Relaxed structures: R-3m LiCoO2(10-14) on Pm-3m KMgH3(100)

2 cells of LiCoO2(10-14) on 2 of KMgH3(100), with [20-2-1] along [011]; the film is strained by +0.2% and −0.4% in the plane and +0.3% along its normal. The learned potential PET-MAD placed the film on the substrate, for up to three pairs of terminations. DFT then relaxed up to 6 Å on each side of the interface, with the rest of the substrate held and the rest of the film rigid, and the same atoms of each slab alone.

The interface (18 Co, 30 H, 10 K, 18 Li, 10 Mg and 36 O atoms), relaxed in r2SCAN+rVV10:
122
Lattice="3.9735 3.9735 0 -3.9735 3.9735 0 0 0 51.2" pbc="T T F"
H 1.977 1.982 6.7
K -0.002 7.941 6.761
Mg -1.986 5.955 8.576
H -0.066 1.938 8.728
H -2.037 3.908 8.731
H 2.034 4.033 8.729
H 0.061 6.008 8.729
Mg 1.986 5.956 8.94
H 1.984 1.985 10.681
K -0.003 3.971 10.677
K 0 7.946 10.716
H 1.984 5.961 10.798
Mg -1.987 1.987 12.71
H 0 1.987 12.71
Mg 1.987 1.987 12.71
H -1.987 3.974 12.71
H 1.987 3.973 12.71
H 0 5.96 12.71
K 0 0 14.696
H -1.987 1.987 14.696
H 1.987 1.987 14.696
K 0 3.974 14.696
Mg -1.987 1.987 16.683
H 0 1.987 16.683
Mg 1.987 1.987 16.683
H -1.987 3.974 16.683
H 1.987 3.973 16.683
H 0 5.96 16.683
K 0 0 18.67
H -1.987 1.987 18.67
H 1.987 1.987 18.67
K 0 3.974 18.67
Mg -1.987 1.987 20.657
H 0 1.987 20.657
Mg 1.987 1.987 20.657
H -1.987 3.974 20.657
H 1.987 3.973 20.657
H 0 5.96 20.657
K 0.004 3.976 22.646
H -1.982 5.963 22.598
H -1.986 1.988 22.682
K -3.972 3.974 22.698
Mg -1.987 5.959 24.486
H 0.037 2.026 24.64
H -1.946 4.009 24.643
Mg -1.974 1.996 24.733
H 1.964 3.943 24.654
H -0.029 5.936 24.658
K 0.023 3.994 26.506
H -1.971 1.983 26.749
Co -1.933 2.018 28.341
O -0.011 1.933 28.385
O -2.017 3.939 28.387
Co -3.888 4.036 28.501
O 2.113 4.072 28.53
O 0.122 6.065 28.53
Li -1.977 5.946 28.558
Li -0.072 3.867 28.84
O 1.989 5.939 30.343
O -0.015 7.909 30.336
Co 2.069 4.035 30.448
Co 0.085 6.019 30.448
Li 0.055 2.004 30.47
Li -1.944 4.006 30.467
O 0.165 4.115 30.599
O -1.83 6.094 30.562
Li -1.889 2.06 32.449
O 2.018 3.976 32.38
O 0.026 5.967 32.38
O 0.18 2.142 32.55
Li -3.883 4.039 32.512
O -1.808 4.13 32.55
Co 0.105 4.055 32.477
Co -1.883 6.04 32.464
O 0.039 3.991 34.379
O -1.948 5.978 34.379
Co 0.116 2.078 34.46
O -1.792 2.152 34.541
O -3.779 4.139 34.541
Co -1.871 4.065 34.46
Li 2.103 4.065 34.46
Li 0.117 6.052 34.46
O 0.051 2.017 36.373
O -1.936 4.003 36.373
Co -1.858 2.091 36.454
Co -3.845 4.077 36.454
Li 0.129 4.077 36.454
O 2.194 4.151 36.535
Li -1.858 6.064 36.454
O 0.207 6.138 36.535
O -1.924 2.029 38.367
Li 0.141 2.103 38.447
O -3.91 4.016 38.367
Li -1.845 4.09 38.447
Co 2.127 4.09 38.448
Co 0.141 6.076 38.448
O 0.219 4.164 38.529
O -1.768 6.15 38.529
Li -1.833 2.115 40.441
O 2.062 4.028 40.361
Li -3.82 4.102 40.441
Co 0.153 4.102 40.442
O 0.075 6.015 40.361
Co -1.834 6.088 40.442
O 0.231 2.189 40.523
O -1.755 4.176 40.523
O 0.09 4.037 42.35
O -1.897 6.024 42.35
Co 0.175 2.136 42.448
Co -1.811 4.123 42.448
Li 2.128 4.09 42.479
Li 0.142 6.077 42.479
O -1.722 2.226 42.557
O -3.709 4.213 42.557
Co -1.819 2.131 44.383
O 0.11 2.07 44.367
Co -3.805 4.118 44.383
O -1.877 4.057 44.367
Li 0.229 4.173 44.489
O 2.274 4.236 44.489
Li -1.757 6.16 44.489
O 0.288 6.222 44.489

The strained slab of R-3m LiCoO2(10-14) alone (18 Co, 18 Li and 36 O atoms), relaxed in r2SCAN+rVV10:
72
Lattice="3.9735 3.9735 0 -3.9735 3.9735 0 0 0 30.24" pbc="T T F"
O -0.016 1.944 7.093
O -2.003 3.931 7.093
Li 0.043 3.99 7.117
Li -1.944 5.977 7.117
Co -1.879 2.068 7.201
Co -3.866 4.055 7.201
O 2.154 4.114 7.226
O 0.167 6.101 7.226
O 1.994 5.941 9.035
O 0.007 7.928 9.035
Li 0.121 2.081 9.1
Co 2.083 4.043 9.133
Li -1.866 4.068 9.1
Co 0.096 6.029 9.133
O 0.179 4.126 9.228
O -1.808 6.113 9.228
O 2.023 3.983 11.054
Co 0.113 4.06 11.133
Co -1.874 6.047 11.133
O 0.036 5.97 11.054
Li -1.876 2.07 11.155
O 0.19 2.15 11.213
Li -3.863 4.057 11.155
O -1.797 4.137 11.213
O 0.049 3.999 13.044
O -1.937 5.986 13.044
Co 0.127 2.086 13.125
Co -1.86 4.073 13.125
Li 2.114 4.073 13.124
Li 0.128 6.06 13.124
O -1.781 2.161 13.206
O -3.768 4.147 13.206
O 0.061 2.025 15.038
O -1.925 4.011 15.038
Co -1.848 2.099 15.119
Co -3.834 4.085 15.119
Li 0.14 4.085 15.118
Li -1.847 6.072 15.118
O 2.204 4.16 15.2
O 0.218 6.146 15.2
O -1.913 2.037 17.032
O -3.9 4.024 17.032
Li 0.152 2.111 17.112
Li -1.835 4.098 17.112
Co 2.138 4.098 17.113
Co 0.151 6.084 17.113
O 0.23 4.172 17.194
O -1.757 6.159 17.194
O 2.073 4.036 19.026
O 0.086 6.023 19.026
Li -1.822 2.123 19.106
Li -3.809 4.11 19.106
Co 0.164 4.11 19.106
Co -1.823 6.097 19.106
O 0.242 2.197 19.188
O -1.745 4.184 19.188
O 0.101 4.045 21.014
O -1.886 6.032 21.014
Co 0.186 2.145 21.113
Co -1.8 4.131 21.113
Li 2.139 4.098 21.144
Li 0.153 6.085 21.144
O -1.711 2.234 21.222
O -3.698 4.221 21.222
Co -1.808 2.14 23.048
O 0.12 2.078 23.031
Co -3.794 4.126 23.048
O -1.866 4.065 23.031
Li 0.24 4.181 23.154
O 2.285 4.244 23.154
Li -1.747 6.168 23.154
O 0.299 6.23 23.154
